Relaxed structures: F-43m GaSb(110) on Fm-3m BaS(100)

3 cells of GaSb(110) on 4 of BaS(100), with [001] along [001]; the film is strained by +4.5% and −1.4% in the plane and −1.2% along its normal. The learned potential PET-MAD placed the film on the substrate, for up to three pairs of terminations. DFT then relaxed up to 6 Å on each side of the interface, with the rest of the substrate held and the rest of the film rigid, and the same atoms of each slab alone.

The interface (24 Ba, 33 Ga, 24 S and 33 Sb atoms), relaxed in r2SCAN+rVV10:
114
Lattice="4.517 4.517 0 -9.034 9.034 0 0 0 56" pbc="T T F"
S 0.002 0.002 7.617
Ba -2.255 2.259 7.611
S -4.515 4.519 7.617
S 0.002 4.519 7.617
Ba -6.772 6.776 7.611
Ba -2.255 6.776 7.611
S -4.515 9.036 7.617
Ba -6.772 11.293 7.611
S -2.257 2.264 10.743
S 2.26 2.264 10.743
S -6.774 6.781 10.743
S -2.257 6.781 10.743
Ba 0.004 0.004 10.752
Ba -4.513 4.521 10.752
Ba 0.004 4.521 10.752
Ba -4.513 9.038 10.752
S 0 0 13.96
Ba -2.259 2.259 13.96
Ba 2.259 2.259 13.96
S -4.517 4.517 13.96
S 0 4.517 13.96
Ba -6.776 6.776 13.96
Ba -2.259 6.776 13.96
S -4.517 9.034 13.96
Ba 0 0 17.154
S -2.259 2.259 17.154
S 2.259 2.259 17.154
Ba -4.517 4.517 17.154
Ba 0 4.517 17.154
S -6.776 6.776 17.154
S -2.259 6.776 17.154
Ba -4.517 9.034 17.154
Ba 2.237 2.235 20.33
Ba -2.252 2.257 20.343
Ba -6.775 6.78 20.34
Ba -2.259 6.773 20.33
S -0.006 9.027 20.304
S 0.046 4.486 20.391
S -4.546 9.078 20.388
S 4.49 4.489 20.471
S -2.215 2.308 23.364
S -6.725 6.819 23.36
S -2.276 6.757 23.426
Ba -4.503 4.532 23.469
Ba -0.049 4.589 23.573
Ba -4.443 8.982 23.567
Ba -4.585 13.478 23.751
S -6.923 11.133 24.303
Sb 2.043 5.023 26.706
Sb -3.976 11.038 26.701
Ga -6.599 11.435 26.675
Sb -0.971 8.026 26.786
Ga -0.383 5.575 27.455
Ga -3.424 8.613 27.454
Sb -7.84 10.194 28.789
Ga -1.437 1.454 28.95
Ga -7.55 7.562 28.946
Sb -1.839 4.096 29.026
Ga -4.452 4.547 28.999
Sb -4.908 7.159 29.024
Ga -6.764 11.275 31.02
Sb 1.955 4.891 31.101
Ga -0.67 5.296 31.122
Sb -1.077 7.927 31.114
Ga -3.71 8.333 31.12
Sb -4.113 10.959 31.101
Ga -1.457 1.526 33.227
Sb -1.832 4.163 33.227
Ga -4.468 4.538 33.227
Sb -4.843 7.174 33.227
Ga -7.48 7.549 33.227
Sb -7.854 10.185 33.227
Sb 1.933 4.916 35.361
Ga -0.704 5.29 35.361
Sb -1.079 7.927 35.361
Ga -3.716 8.302 35.361
Sb -4.09 10.938 35.361
Ga -6.727 11.313 35.361
Ga -1.457 1.526 37.494
Sb -1.832 4.163 37.495
Ga -4.468 4.538 37.494
Sb -4.843 7.174 37.495
Ga -7.48 7.549 37.494
Sb -7.854 10.185 37.495
Sb 1.933 4.916 39.628
Ga -0.704 5.29 39.628
Sb -1.079 7.927 39.628
Ga -3.716 8.302 39.628
Sb -4.09 10.938 39.628
Ga -6.727 11.313 39.628
Ga -1.457 1.526 41.761
Sb -1.832 4.163 41.762
Ga -4.468 4.538 41.761
Sb -4.843 7.174 41.762
Ga -7.48 7.549 41.761
Sb -7.854 10.185 41.762
Sb 1.953 4.926 43.909
Ga -0.691 5.293 43.885
Sb -1.058 7.937 43.909
Ga -3.702 8.304 43.885
Sb -4.07 10.948 43.909
Ga -6.713 11.315 43.885
Sb -1.837 4.139 46.007
Sb -4.848 7.15 46.007
Sb -7.859 10.162 46.007
Ga -1.465 1.501 46.11
Ga -4.476 4.513 46.11
Ga -7.487 7.524 46.11
Ga -0.37 5.601 47.614
Ga -3.382 8.613 47.614
Ga -6.393 11.624 47.614
Sb 2.069 5.029 48.388
Sb -0.942 8.04 48.388
Sb -3.953 11.052 48.388

The strained slab of F-43m GaSb(110) alone (33 Ga and 33 Sb atoms), relaxed in r2SCAN+rVV10:
66
Lattice="4.517 4.517 0 -9.034 9.034 0 0 0 35.84" pbc="T T F"
Sb 2.049 5.032 7.036
Sb -0.962 8.043 7.036
Sb -3.974 11.055 7.036
Ga -0.388 5.606 7.805
Ga -3.4 8.617 7.805
Ga -6.411 11.629 7.805
Ga -1.482 1.504 9.319
Ga -4.494 4.515 9.319
Ga -7.505 7.527 9.319
Sb -1.859 4.138 9.408
Sb -4.871 7.15 9.408
Sb -7.882 10.162 9.408
Sb 1.936 4.927 11.505
Ga -0.703 5.299 11.533
Sb -1.076 7.938 11.506
Ga -3.715 8.31 11.533
Sb -4.087 10.949 11.506
Ga -6.726 11.322 11.533
Ga -1.468 1.53 13.652
Sb -1.843 4.167 13.653
Ga -4.48 4.541 13.652
Sb -4.854 7.178 13.653
Ga -7.491 7.553 13.652
Sb -7.865 10.189 13.653
Sb 1.921 4.919 15.787
Ga -0.715 5.294 15.786
Sb -1.09 7.931 15.787
Ga -3.727 8.306 15.786
Sb -4.101 10.942 15.787
Ga -6.738 11.317 15.786
Ga -1.468 1.53 17.92
Sb -1.843 4.167 17.92
Ga -4.48 4.541 17.92
Sb -4.854 7.178 17.92
Ga -7.491 7.553 17.92
Sb -7.865 10.189 17.92
Sb 1.921 4.919 20.054
Ga -0.715 5.294 20.053
Sb -1.09 7.931 20.054
Ga -3.727 8.306 20.053
Sb -4.101 10.942 20.054
Ga -6.738 11.317 20.053
Ga -1.468 1.53 22.187
Sb -1.843 4.167 22.188
Ga -4.48 4.541 22.187
Sb -4.854 7.178 22.188
Ga -7.491 7.553 22.187
Sb -7.865 10.189 22.188
Sb 1.942 4.929 24.334
Ga -0.702 5.296 24.311
Sb -1.07 7.941 24.334
Ga -3.713 8.308 24.311
Sb -4.081 10.952 24.334
Ga -6.724 11.319 24.311
Sb -1.848 4.143 26.433
Sb -4.859 7.154 26.433
Sb -7.871 10.165 26.433
Ga -1.476 1.505 26.536
Ga -4.487 4.516 26.536
Ga -7.498 7.528 26.536
Ga -0.382 5.605 28.04
Ga -3.393 8.616 28.04
Ga -6.404 11.628 28.04
Sb 2.058 5.033 28.814
Sb -0.953 8.044 28.814
Sb -3.965 11.055 28.814
